Relaxed surfaces of KTlSc3Te6 (C2)

Miller indices refer to the conventional cell with roughly a = 7.0 Å, b = 12.1 Å, c = 8.7 Å, beta = 105.8°. A slab's termination, or an adsorbate's site, needn't be the most stable one. Unless it was free, the lattice is the bulk crystal's, which may come from another functional.

A (001) slab (4 K, 12 Sc, 24 Te and 4 Tl atoms), relaxed in PBEsol:
44
Lattice="6.9762 0 0 0 12.1195 0 0 0 32.3143" pbc="T T F"
K 1.147 2.193 8.009
Tl 1.183 9.98 8.274
Te 5.838 6.033 10.243
Te 2.37 7.977 10.247
Te 5.733 10.083 10.209
Te 2.344 0.025 10.259
Te 5.739 2.049 10.255
Te 2.387 4.109 10.305
Sc 0 8.075 11.922
Sc 6.921 12.114 11.926
Sc 3.49 2.064 12.028
Sc 0.019 4.038 11.976
Sc 3.551 6.055 12.032
Sc 3.455 10.06 11.962
Te 1.123 10.129 13.641
Te 1.158 1.978 13.683
Te 4.681 4.064 13.739
Te 1.151 6.057 13.678
Te 4.707 8.1 13.693
Te 4.603 12.077 13.671
Tl 2.288 4.049 16.106
K 2.32 8.061 16.134
K 5.794 2.002 16.181
Tl 5.827 10.109 16.208
Te 3.408 2.04 18.621
Te 3.511 6.017 18.643
Te 6.957 8.037 18.631
Te 3.433 10.124 18.575
Te 6.963 12.117 18.636
Te 0.015 4.07 18.673
Sc 4.625 8.123 20.287
Sc 1.12 10.097 20.338
Sc 4.564 12.115 20.283
Sc 1.139 2.015 20.392
Sc 4.66 4 20.352
Sc 1.194 6.055 20.389
Te 5.727 10.169 22.009
Te 5.745 1.917 22.068
Te 2.381 4.023 22.106
Te 5.771 6.085 22.055
Te 2.375 8.109 22.059
Te 2.276 12.093 22.071
Tl 6.932 3.92 24.041
K 6.968 8.253 24.305

A (001) slab (2 K, 6 Sc, 12 Te and 2 Tl atoms), relaxed in PBEsol with the first 8 atoms held:
22
Lattice="6.9762 0 0 -3.4881 6.0598 0 0 0 29.848" pbc="T T F"
K 5.801 2.009 13.691
Tl 2.313 4.055 13.691
Te 3.434 2.003 16.157
Te -0.022 4.074 16.159
Te 3.493 6.041 16.175
Sc 4.626 0.002 17.879
Sc 1.138 2.046 17.879
Sc 4.626 4.012 17.879
Te 2.321 0.003 7.885
Te 5.808 2.02 7.862
Te 2.32 4.045 7.865
Sc 6.948 0.007 9.578
Sc 3.493 2.042 9.576
Sc 0 4.02 9.576
Te 1.202 2.005 11.319
Te -2.341 4.092 11.32
Te 1.112 6.031 11.313
Te 2.244 0 19.616
Te 5.815 1.967 19.64
Te 2.331 4.088 19.633
Tl -0.035 4.051 21.547
K 3.445 2.008 21.872
